Relaxed crystal structures

MgCd2Se3 (Cc), relaxed in r2SCAN+rVV10:
{"group": "Cc", "cell": {"a": 7.397, "b": 12.814, "c": 7.401, "beta": 109.5}, "sites": [["Mg", "4a", 0, 0.0824, 0], ["Cd", "4a", 0.0004, 0.2481, 0.5017], ["Cd", "4a", 0.0019, 0.4166, 0.0015], ["Se", "4a", 0.3675, 0.0841, 0.1227], ["Se", "4a", 0.379, 0.2544, 0.6231], ["Se", "4a", 0.3811, 0.4213, 0.1325]]}
